Relaxed point defects in ZnBe3Te4 (P-43m)

Each is one defect in a periodic cell, named by the atoms that it adds and removes. Nearby atoms may have rearranged, and its site needn't be the most stable one. Unless it was free, the lattice is the bulk crystal's, which may come from another functional.

Sb in place of one Zn atom (Be18SbTe24Zn5, charge -3), relaxed in HSE06:
48
Lattice="-5.7768 -5.7768 5.7768 -5.7768 5.7768 5.7768 -5.7768 0 -11.5537" pbc="T T T"
Te -7.342 1.446 -7.335
Be -8.491 -2.595 -5.91
Zn -5.615 0.147 -5.918
Be -8.744 2.853 -5.885
Zn -11.545 -0.085 -5.765
Sb -10.969 -5.471 -4.634
Te -7.042 -1.263 -4.294
Te -10.064 1.46 -4.274
Te -9.557 -3.197 -3.949
Be -11.921 -3.566 -3.534
Be -2.868 0.053 -2.905
Be -11.65 2.761 -2.874
Be -5.789 -2.841 -2.841
Be -8.615 0.054 -2.831
Te -7.339 -4.261 -1.517
Te -4.243 -1.513 -1.505
Te -13.129 1.43 -1.481
Te -7.235 1.556 -1.493
Te -10.094 4.108 -1.452
Te -9.936 -1.29 -1.299
Be -8.582 -2.768 0.013
Zn -5.773 -0.031 -0.03
Zn -11.594 0.05 0.101
Be -8.684 2.839 0.058
Te -4.25 1.471 1.403
Te -9.99 -4.174 1.462
Te -13.156 -1.541 1.453
Te -7.298 4.246 1.491
Te -7.217 -1.489 1.556
Te -10.069 1.523 1.6
Be -14.909 -0.209 2.631
Be -11.586 -2.846 2.826
Be -2.896 -0.072 2.792
Be -5.744 2.816 2.819
Be -5.809 -2.966 2.917
Be -8.666 -0.014 2.903
Te -10.104 -1.488 4.219
Te -4.279 -1.476 4.175
Te -4.386 4.181 4.218
Te -7.254 -4.361 4.268
Te -7.27 1.452 4.263
Be -8.69 -2.938 5.607
Zn -11.632 0.023 5.737
Be -8.705 2.783 5.768
Te -7.371 -1.595 7.163
Te -10.088 1.415 7.284
Te -7.374 4.077 7.277
Be -8.744 -0.161 8.672

Ga in place of one Be atom (Be17GaTe24Zn6, charge +1), loosely relaxed in r2SCAN:
48
Lattice="-5.7768 -5.7768 5.7768 -5.7768 5.7768 5.7768 -5.7768 0 -11.5537" pbc="T T T"
Te -7.349 1.413 -7.19
Be -8.634 -2.861 -5.801
Be -8.703 2.915 -5.753
Zn -5.725 -0.041 -5.735
Te -9.976 -4.364 -4.358
Te -7.277 -1.507 -4.263
Te -10.059 1.504 -4.264
Ga -11.557 -2.897 -2.891
Be -5.77 -2.888 -2.873
Be -8.627 0.038 -2.903
Be -2.891 -0.012 -2.89
Be -11.558 2.897 -2.889
Be -5.77 2.883 -2.888
Te -7.277 -4.273 -1.498
Te -4.273 -1.501 -1.496
Te -13.049 1.503 -1.507
Te -7.266 1.513 -1.497
Te -10.049 4.27 -1.507
Te -9.98 -1.429 -1.424
Be -8.626 -2.911 0.04
Zn -11.583 0.032 0.039
Zn -5.777 -0.011 -0.004
Be -8.663 2.891 0.004
Te -10.044 -4.274 1.509
Te -13.049 -1.517 1.499
Te -7.269 -1.497 1.516
Te -1.509 -1.501 1.505
Te -10.052 1.512 1.509
Te -4.283 1.498 1.495
Te -7.279 4.277 1.497
Be -5.788 -2.896 2.89
Be -14.403 -0.031 2.919
Be -8.669 0.002 2.887
Be -2.929 -0.026 2.861
Be -5.787 2.886 2.874
Te -7.292 -4.276 4.267
Te -10.061 -1.499 4.264
Te -4.285 -1.513 4.277
Te -7.284 1.51 4.265
Te -4.281 4.272 4.263
Be -8.707 -2.914 5.741
Zn -5.748 0.038 5.737
Zn -5.828 5.741 5.735
Zn -11.559 -0.009 5.774
Be -8.67 2.888 5.775
Te -7.354 -1.422 7.198
Te -10.07 1.509 7.272
Be -8.707 0.041 8.683

Ga in place of one Be atom (Be17GaTe24Zn6, charge -1), relaxed in r2SCAN:
48
Lattice="-5.7768 -5.7768 5.7768 -5.7768 5.7768 5.7768 -5.7768 0 -11.5537" pbc="T T T"
Te -7.403 1.286 -7.216
Zn -5.747 -0.06 -5.774
Be -8.707 2.803 -5.768
Be -8.673 -2.962 -5.726
Te -7.245 -1.527 -4.266
Te -10.049 -4.257 -4.225
Te -10.077 1.465 -4.229
Be -8.585 0.019 -2.878
Be -2.875 -0.008 -2.912
Be -11.559 2.894 -2.886
Ga -12.595 -1.824 -1.828
Te -7.245 -4.299 -1.514
Te -4.258 -1.5 -1.511
Te -13.03 1.521 -1.505
Te -7.219 1.531 -1.519
Te -10.021 4.275 -1.535
Te -9.824 -1.44 -1.432
Be -8.579 -2.898 0.021
Zn -17.25 0.037 0.044
Zn -11.481 -0.005 0.002
Zn -5.766 -0.007 -0.01
Be -8.647 2.896 -0.032
Te -10.028 -4.288 1.469
Te -13.053 -1.53 1.489
Te -7.235 -1.506 1.519
Te -10.021 1.533 1.51
Te -4.274 1.486 1.487
Te -7.263 4.281 1.464
Be -11.536 -2.883 2.837
Be -14.439 0.016 2.82
Be -5.786 -2.909 2.903
Be -2.945 -0.101 2.874
Be -8.642 0.011 2.867
Be -11.536 2.885 2.901
Be -5.787 2.886 2.851
Te -10.058 -1.506 4.201
Te -7.265 1.513 4.246
Te -7.273 -4.318 4.264
Te -4.292 -1.575 4.294
Te -4.304 4.25 4.253
Be -8.716 -2.918 5.687
Zn -11.52 -0.008 5.744
Zn -5.751 0.005 5.745
Be -8.649 2.888 5.766
Te -7.397 -1.45 7.066
Te -7.262 4.268 7.248
Te -10.069 1.519 7.264
Be -8.667 -0.005 8.616

Ga in place of one Be atom (Be35GaTe48Zn12, atomic moments summing to 0.6 μB), relaxed in r2SCAN:
96
Lattice="5.7768 11.5537 5.7768 5.7768 5.7768 -11.5537 -5.7768 11.5537 -5.7768" pbc="T T T"
Be 0.002 14.441 -14.442
Te 4.261 13.061 -13.064
Te 1.5 15.839 -13.057
Be 2.887 14.443 -11.555
Zn 0 17.309 -11.531
Be 2.939 20.212 -11.519
Te 4.109 10.191 -10.189
Te 1.478 13.083 -10.066
Te 4.287 15.828 -10.061
Te 1.507 18.828 -10.059
Te -1.509 15.82 -10.04
Te 7.279 18.821 -10.047
Te 4.302 21.608 -10.039
Ga 5.778 8.636 -8.67
Be 2.828 11.59 -8.665
Be 0.002 14.45 -8.679
Be 5.779 14.433 -8.667
Be 2.891 17.318 -8.668
Be 0.001 20.208 -8.666
Be 5.777 20.208 -8.67
Be 2.89 23.099 -8.658
Te 1.489 10.053 -7.27
Te 4.268 13.048 -7.287
Te -1.464 13.052 -7.319
Te 1.497 15.829 -7.281
Te 7.273 15.825 -7.273
Te 4.277 18.825 -7.289
Te 10.042 18.829 -7.277
Te 1.493 21.604 -7.273
Te 7.248 21.602 -7.301
Te 4.274 24.61 -7.279
Te 4.073 7.136 -7.133
Te 7.443 10.196 -7.149
Zn -0.007 5.784 -5.769
Zn -0.011 11.555 -5.773
Be -2.817 14.433 -5.827
Be 2.886 14.435 -5.779
Be 8.673 14.441 -5.774
Zn 0.007 17.33 -5.778
Zn 5.77 17.324 -5.782
Be 2.894 20.209 -5.784
Be 8.612 20.209 -5.814
Zn 5.777 23.108 -5.782
Be 2.82 8.656 -5.721
Zn 5.767 11.583 -5.748
Te -4.075 12.907 -4.429
Te -1.464 10.017 -4.283
Te 4.278 10.042 -4.286
Te 1.505 13.043 -4.276
Te 7.282 13.065 -4.257
Te -1.486 15.828 -4.283
Te 4.278 15.819 -4.28
Te 10.056 15.84 -4.275
Te 1.512 18.824 -4.283
Te 7.269 18.819 -4.28
Te 4.283 21.599 -4.289
Te 1.47 7.261 -4.232
Be 2.885 5.764 -2.878
Be -0.005 8.646 -2.872
Be -2.822 11.497 -2.888
Be 2.884 11.531 -2.887
Be 0.009 14.433 -2.89
Be 5.756 14.421 -2.877
Be 2.89 17.316 -2.891
Be 8.596 17.268 -2.884
Be -2.821 17.369 -2.889
Be 0.03 20.222 -2.902
Be 5.777 20.211 -2.89
Be 2.902 23.1 -2.898
Te 1.503 4.26 -1.491
Te 4.276 7.271 -1.499
Te 1.496 10.038 -1.497
Te -1.492 13.049 -1.502
Te 4.257 13.04 -1.504
Te 1.499 15.823 -1.498
Te 7.228 15.795 -1.483
Te 4.273 18.826 -1.51
Te -1.46 18.864 -1.503
Te 1.516 21.596 -1.52
Zn 0.014 5.8 -0.03
Be 2.891 8.658 0.004
Zn 0.011 11.549 -0.005
Zn 5.768 11.553 -0.003
Be 2.885 14.43 0.005
Be 8.658 14.432 0.006
Zn 0.006 17.329 -0.005
Be 2.894 20.208 -0.002
Zn -0.001 23.084 -0.033
Te 1.51 7.266 1.507
Te 4.288 10.047 1.495
Te 7.272 13.044 1.503
Te 4.278 15.822 1.497
Te 1.501 18.83 1.5
Be 2.892 11.537 2.887
Be 5.775 14.432 2.892
Be 2.886 17.319 2.884

Ga in place of one Be atom (Be17GaTe24Zn6, charge +1), relaxed in HSE06:
48
Lattice="-5.7768 -5.7768 5.7768 -5.7768 5.7768 5.7768 -5.7768 0 -11.5537" pbc="T T T"
Te -7.372 1.409 -7.183
Be -8.629 -2.856 -5.81
Zn -5.728 -0.047 -5.738
Be -8.706 2.92 -5.743
Te -9.957 -4.367 -4.367
Te -7.282 -1.514 -4.258
Te -10.059 1.507 -4.261
Ga -11.557 -2.891 -2.89
Be -5.77 -2.888 -2.872
Be -8.621 0.044 -2.907
Be -2.892 -0.012 -2.888
Be -11.557 2.901 -2.891
Be -5.768 2.883 -2.888
Te -7.276 -4.273 -1.498
Te -4.268 -1.507 -1.502
Te -13.05 1.509 -1.516
Te -7.266 1.517 -1.499
Te -10.04 4.26 -1.51
Te -9.957 -1.415 -1.413
Be -8.621 -2.915 0.045
Zn -11.582 0.046 0.045
Zn -5.779 -0.015 -0.006
Be -8.659 2.889 0.006
Te -10.042 -4.274 1.511
Te -13.05 -1.517 1.507
Te -7.274 -1.5 1.521
Te -1.514 -1.509 1.505
Te -10.043 1.518 1.517
Te -4.284 1.499 1.497
Te -7.286 4.272 1.505
Be -5.79 -2.897 2.889
Be -14.401 -0.032 2.922
Be -8.669 0.002 2.889
Be -2.931 -0.03 2.856
Be -5.789 2.886 2.874
Te -7.294 -4.276 4.266
Te -10.057 -1.503 4.26
Te -4.282 -1.517 4.267
Te -7.291 1.515 4.261
Te -4.275 4.263 4.256
Be -8.712 -2.918 5.737
Zn -5.749 0.042 5.729
Zn -5.822 5.736 5.734
Zn -11.559 -0.014 5.781
Be -8.674 2.887 5.775
Te -7.376 -1.411 7.187
Te -10.069 1.513 7.275
Be -8.713 0.046 8.686

Ga in place of one Be atom (Be17GaTe24Zn6, charge -1), relaxed in HSE06:
48
Lattice="-5.7768 -5.7768 5.7768 -5.7768 5.7768 5.7768 -5.7768 0 -11.5537" pbc="T T T"
Te -10.064 -1.591 -7.264
Te -7.44 1.263 -7.197
Zn -5.74 -0.063 -5.773
Be -8.718 2.8 -5.76
Be -8.659 -2.964 -5.734
Te -7.252 -1.531 -4.258
Te -10.021 -4.256 -4.228
Te -10.08 1.468 -4.22
Be -8.575 0.029 -2.876
Be -2.876 -0.006 -2.91
Be -11.563 2.894 -2.882
Ga -12.59 -1.837 -1.843
Te -7.246 -4.297 -1.514
Te -4.251 -1.503 -1.514
Te -13.034 1.513 -1.515
Te -7.217 1.544 -1.52
Te -10.012 4.271 -1.544
Te -9.794 -1.426 -1.42
Be -8.568 -2.894 0.028
Zn -17.248 0.037 0.043
Zn -11.479 0.005 0.008
Zn -5.771 -0.01 -0.012
Be -8.646 2.9 -0.029
Te -10.02 -4.282 1.473
Te -13.054 -1.539 1.482
Te -7.237 -1.508 1.534
Te -10.018 1.545 1.519
Te -4.272 1.484 1.488
Te -7.267 4.278 1.474
Be -11.536 -2.88 2.832
Be -14.426 0.011 2.816
Be -5.79 -2.909 2.909
Be -2.957 -0.113 2.871
Be -8.643 0.015 2.868
Be -11.538 2.889 2.906
Be -5.783 2.884 2.851
Te -10.056 -1.509 4.189
Te -7.266 1.517 4.243
Te -4.294 4.242 4.245
Te -7.279 -4.316 4.265
Be -8.732 -2.922 5.677
Zn -5.744 0.002 5.737
Zn -11.515 -0.011 5.752
Be -8.65 2.888 5.765
Te -7.437 -1.431 7.039
Te -10.071 1.536 7.269
Te -7.268 4.262 7.251
Be -8.681 0.002 8.609

Ga in place of one Be atom (Be17GaTe24Zn6, atomic moments summing to 0.6 μB), relaxed in HSE06:
48
Lattice="-5.7768 -5.7768 5.7768 -5.7768 5.7768 5.7768 -5.7768 0 -11.5537" pbc="T T T"
Te -7.468 1.337 -7.136
Be -8.604 -2.895 -5.804
Zn -5.752 -0.043 -5.751
Be -8.729 2.88 -5.743
Te -9.867 -4.437 -4.414
Te -7.267 -1.519 -4.248
Te -10.074 1.496 -4.241
Ga -11.558 -2.879 -2.888
Be -5.768 -2.888 -2.865
Be -2.891 -0.004 -2.887
Be -8.593 0.055 -2.882
Be -11.558 2.895 -2.889
Te -7.269 -4.278 -1.499
Te -4.273 -1.497 -1.496
Te -13.038 1.497 -1.534
Te -7.237 1.543 -1.502
Te -10.035 4.268 -1.517
Te -9.842 -1.357 -1.35
Zn -11.556 0.029 0.024
Zn -5.784 -0.004 0.002
Be -8.659 2.897 -0.002
Be -8.593 -2.89 0.056
Te -10.033 -4.28 1.495
Te -13.03 -1.546 1.478
Te -7.257 -1.486 1.549
Te -1.519 -1.502 1.514
Te -10.047 1.53 1.514
Te -4.289 1.497 1.501
Te -7.284 4.283 1.498
Be -11.53 -2.888 2.859
Be -5.807 -2.89 2.919
Be -14.37 -0.054 2.887
Be -2.964 -0.055 2.891
Be -8.667 0.023 2.89
Be -5.793 2.888 2.866
Te -10.075 -1.489 4.228
Te -4.286 4.252 4.247
Te -7.302 -4.28 4.285
Te -4.301 -1.552 4.297
Te -7.287 1.53 4.266
Be -8.742 -2.89 5.727
Zn -5.773 0.026 5.748
Zn -5.798 5.737 5.746
Zn -11.551 -0.004 5.775
Be -8.674 2.898 5.784
Te -7.49 -1.352 7.127
Te -10.097 1.542 7.282
Be -8.741 0.054 8.661
